Relaxed crystal structures

La2ZrS5 (Pbam), relaxed in r2SCAN:
{"group": "Pbam", "cell": {"a": 11.513, "b": 8.038, "c": 3.97}, "sites": [["La", "4h", 0.3262, 0.0532, 0.5], ["Zr", "2a", 0, 0, 0], ["S", "2c", 0, 0.5, 0], ["S", "4g", 0.3038, 0.3436, 0], ["S", "4h", 0.0794, 0.1737, 0.5]]}

Ac2ZrS5 (Pbam), relaxed in r2SCAN:
{"group": "Pbam", "cell": {"a": 11.639, "b": 8.264, "c": 4.075}, "sites": [["Ac", "4h", 0.3284, 0.0756, 0.5], ["Zr", "2a", 0, 0, 0], ["S", "2c", 0, 0.5, 0], ["S", "4g", 0.3023, 0.3597, 0], ["S", "4h", 0.0695, 0.1753, 0.5]]}

La2ZrS5 (C2/c), relaxed in r2SCAN:
{"group": "C2/c", "cell": {"a": 15.825, "b": 6.696, "c": 7.284, "beta": 95.51}, "sites": [["La", "8f", 0.0946, 0.2742, 0.0589], ["Zr", "4d", 0.25, 0.25, 0.5], ["S", "8f", 0.0968, 0.1386, 0.44], ["S", "8f", 0.2196, 0.5669, 0.304], ["S", "4e", 0, 0.5596, 0.25]]}

La2ZrS5 (Pmc21), relaxed in r2SCAN:
{"group": "Pmc2_1", "cell": {"a": 4.122, "b": 11.797, "c": 7.436}, "sites": [["La", "2b", 0.5, 0.0887, 0.013], ["La", "2b", 0.5, 0.4305, 0.9071], ["Zr", "2a", 0, 0.7562, 0.0065], ["S", "2a", 0, 0.9399, 0.8012], ["S", "2a", 0, 0.7452, 0.3955], ["S", "2a", 0, 0.5453, 0.1108], ["S", "2b", 0.5, 0.8528, 0.1283], ["S", "2b", 0.5, 0.6813, 0.7877]]}

Na2ZrS3 (C2/m), relaxed in r2SCAN:
{"group": "C2/m", "cell": {"a": 20.318, "b": 3.79, "c": 6.946, "beta": 108.2}, "sites": [["Zr", "4i", 0.3394, 0, -0.0125], ["Na", "2a", 0, 0, 0], ["Na", "2d", 0, 0.5, 0.5], ["Na", "4i", 0.1709, 0, 0.5016], ["S", "4i", 0.2452, 0, 0.2071], ["S", "4i", 0.5924, 0, 0.2379], ["S", "4i", 0.9043, 0, 0.2238]]}

Na2ZrS3 (Imm2), relaxed in r2SCAN:
{"group": "Imm2", "cell": {"a": 3.748, "b": 12.144, "c": 5.561}, "sites": [["Zr", "2a", 0, 0, 0.025], ["Na", "4d", 0, 0.3268, -0.0315], ["S", "2a", 0, 0, 0.4533], ["S", "4d", 0, 0.3563, 0.4639]]}

Li2ZrS3 (C2/m), relaxed in r2SCAN:
{"group": "C2/m", "cell": {"a": 19.225, "b": 3.702, "c": 6.45, "beta": 108.64}, "sites": [["Zr", "4i", 0.3414, 0, -0.0139], ["Li", "2a", 0, 0, 0], ["Li", "2d", 0, 0.5, 0.5], ["Li", "4i", 0.1596, 0, 0.4802], ["S", "4i", 0.2472, 0, 0.2322], ["S", "4i", 0.5844, 0, 0.25], ["S", "4i", 0.9113, 0, 0.2424]]}

Li2ZrS3 (C2/m), relaxed in PBE:
{"group": "C2/m", "cell": {"a": 19.281, "b": 3.694, "c": 7.499, "beta": 125.38}, "sites": [["Zr", "4i", 0.6529, 0, -0.0158], ["Li", "2a", 0, 0, 0], ["Li", "2c", 0, 0, 0.5], ["Li", "4i", 0.3382, 0, 0.5114], ["S", "4i", 0.8295, 0, 0.2325], ["S", "4i", 0.499, 0, 0.2501], ["S", "4i", 0.1714, 0, 0.2452]]}

Li2ZrS3 (P21/m), relaxed in PBE:
{"group": "P2_1/m", "cell": {"a": 6.482, "b": 3.707, "c": 9.115, "beta": 88.85}, "sites": [["Zr", "2e", 0.1039, 0.25, 0.8177], ["Li", "2e", 0.4266, 0.25, 0.18], ["Li", "2e", 0.7354, 0.25, 0.4882], ["S", "2e", 0.7647, 0.25, 1.0044], ["S", "2e", 0.4172, 0.25, 0.6696], ["S", "2e", 0.0762, 0.25, 0.3231]]}

Li2ZrS3 (C2/m), relaxed in PBE:
{"group": "C2/m", "cell": {"a": 12.419, "b": 3.699, "c": 10.521, "beta": 115.2}, "sites": [["Zr", "4i", 0.6629, 0, 0.3127], ["Li", "2a", 0, 0, 0], ["Li", "2c", 0, 0, 0.5], ["Li", "4i", 0.6784, 0, 0.8472], ["S", "4i", 0.6739, 0, 0.5815], ["S", "4i", 0.3322, 0, 0.913], ["S", "4i", 0.0083, 0, 0.2606]]}

Li2ZrS3 (C2/c), relaxed in PBE:
{"group": "C2/c", "cell": {"a": 6.493, "b": 11.063, "c": 6.398, "beta": 110.7}, "sites": [["Zr", "4e", 0, 0.0851, 0.25], ["Li", "4e", 0, 0.4142, 0.25], ["Li", "4e", 0, 0.7548, 0.25], ["S", "4d", 0.25, 0.25, 0.5], ["S", "8f", 0.2612, 0.5779, 0.4934]]}
